Relaxed crystal structures

AgPN2 (I-42d), relaxed in r2SCAN+rVV10:
{"group": "I-42d", "cell": {"a": 4.854, "c": 7.43}, "sites": [["Ag", "4a", 0, 0, 0], ["P", "4b", 0, 0, 0.5], ["N", "8d", 0.377, 0.25, 0.125]]}

KWN2 (I-42d), relaxed in r2SCAN+rVV10:
{"group": "I-42d", "cell": {"a": 5.695, "c": 8.874}, "sites": [["K", "4a", 0, 0, 0], ["W", "4b", 0, 0, 0.5], ["N", "8d", 0.4023, 0.25, 0.125]]}

RbVN2 (I-42d), relaxed in r2SCAN+rVV10:
{"group": "I-42d", "cell": {"a": 5.741, "c": 8.147}, "sites": [["Rb", "4a", 0, 0, 0], ["V", "4b", 0, 0, 0.5], ["N", "8d", 0.4447, 0.25, 0.125]]}

KPN2 (I-42d), relaxed in r2SCAN+rVV10:
{"group": "I-42d", "cell": {"a": 5.221, "c": 7.209}, "sites": [["K", "4a", 0, 0, 0], ["P", "4b", 0, 0, 0.5], ["N", "8d", 0.428, 0.25, 0.125]]}

RbPN2 (I-42d), relaxed in r2SCAN+rVV10:
{"group": "I-42d", "cell": {"a": 5.282, "c": 7.453}, "sites": [["Rb", "4a", 0, 0, 0], ["P", "4b", 0, 0, 0.5], ["N", "8d", 0.4781, 0.25, 0.125]]}

CsNbN2 (I-42d), relaxed in r2SCAN+rVV10:
{"group": "I-42d", "cell": {"a": 6.168, "c": 8.768}, "sites": [["Cs", "4a", 0, 0, 0], ["Nb", "4b", 0, 0, 0.5], ["N", "8d", 0.4379, 0.25, 0.125]]}
